Relaxed structures from a DFT study of a free-standing (111) film of 5 cation layers cut from monoclinic (P21/c) ZrO2; 1×2 cell, bare

They can include metastable forms, forms that only their symmetry keeps from distorting, and reference structures, such as a clean host or a free molecule. Many lattices were held, and may come from another functional. Learned potentials proposed many of the starting structures, and made any amorphous part.

A film (80 O and 40 Zr atoms), relaxed in r2SCAN+rVV10:
120
Lattice="7.3283 0 0 -6.2993 13.486 0 0 0 27.6" pbc="T T F"
O -1.175 6.109 7.022
O -4.325 12.852 7.022
O 1.759 5.434 7.282
O -1.39 12.177 7.282
O -0.332 1.244 7.355
O -3.482 7.987 7.355
O 3.476 2.072 7.538
O 0.327 8.815 7.538
Zr 5.238 0.673 8.021
Zr 1.646 1.071 7.966
Zr 2.089 7.416 8.021
Zr -1.504 7.814 7.966
Zr -0.141 4.873 8.215
Zr -3.291 11.616 8.215
Zr 3.193 4.13 8.285
Zr 0.044 10.873 8.285
O 1.284 3.245 8.63
O -1.866 9.988 8.63
O 5.263 4.112 8.669
O 2.113 10.855 8.669
O 0.139 6.663 9.144
O -3.011 13.406 9.144
O 3.132 5.989 9.278
O -0.018 12.732 9.278
O 5.489 1.628 9.818
O 2.34 8.371 9.818
O 1.116 0.984 10.017
O -2.034 7.727 10.017
O 3.275 3.444 10.241
O 0.126 10.187 10.241
O -0.161 4.413 10.426
O -3.31 11.157 10.426
Zr 5.302 3.423 10.748
Zr 2.152 10.166 10.748
Zr 1.364 2.955 10.865
Zr -1.786 9.698 10.865
Zr 6.56 0.221 11.042
Zr 3.411 6.964 11.042
Zr -0.482 6.525 11.159
Zr -3.631 13.268 11.159
O -2.377 5.532 11.485
O -5.526 12.275 11.485
O 1.516 6.538 11.677
O -1.634 13.281 11.677
O -0.466 2.211 11.873
O -3.615 8.954 11.873
O 2.419 1.546 12.126
O -0.731 8.289 12.126
O 1.819 3.976 12.613
O -1.331 10.719 12.613
O 4.705 3.273 12.84
O 1.555 10.016 12.84
O -0.423 5.667 13.132
O -3.573 12.41 13.132
O 3.479 6.685 13.286
O 0.329 13.428 13.286
Zr -2.331 5.224 13.717
Zr 1.578 5.711 13.662
Zr -5.481 11.967 13.717
Zr -1.571 12.454 13.662
Zr 6.253 2.062 13.938
Zr 2.834 2.548 13.882
Zr 3.103 8.805 13.938
Zr -0.316 9.291 13.882
O 4.352 1.087 14.313
O 1.202 7.83 14.313
O 0.926 2.105 14.468
O -2.224 8.848 14.468
O 3.125 4.498 14.76
O -0.025 11.241 14.76
O -1.317 3.796 14.986
O -4.466 10.539 14.986
O -1.917 6.226 15.474
O -5.066 12.969 15.474
O 0.968 5.56 15.727
O -2.182 12.304 15.727
O 6.315 1.234 15.923
O 3.165 7.977 15.923
O 2.879 2.24 16.114
O -0.271 8.983 16.114
Zr 0.984 1.247 16.441
Zr -2.165 7.99 16.441
Zr 4.42 0.807 16.558
Zr 1.271 7.55 16.558
Zr -0.863 4.817 16.734
Zr -4.012 11.56 16.734
Zr 2.527 4.347 16.851
Zr -0.622 11.09 16.851
O 0.662 3.358 17.173
O -2.488 10.101 17.173
O 4.554 4.327 17.358
O 1.405 11.07 17.358
O 2.536 0.045 17.583
O -0.614 6.788 17.583
O 2.341 6.143 17.781
O -0.808 12.886 17.781
O 4.698 1.781 18.322
O 1.549 8.524 18.322
O 0.364 1.109 18.455
O -2.786 7.852 18.455
O 2.567 3.66 18.931
O -0.583 10.403 18.931
O -0.783 4.527 18.97
O -3.932 11.27 18.97
Zr 4.637 3.641 19.314
Zr 1.487 10.384 19.314
Zr 0.642 2.898 19.384
Zr -2.507 9.641 19.384
Zr 5.742 0.354 19.579
Zr -1.144 6.701 19.634
Zr 2.593 7.097 19.579
Zr -4.293 13.444 19.634
O 4.353 5.699 20.061
O 1.204 12.443 20.062
O 0.834 6.527 20.245
O -2.316 13.27 20.245
O 6.071 2.337 20.317
O 2.922 9.08 20.317
O 1.677 1.663 20.578
O -1.472 8.406 20.578
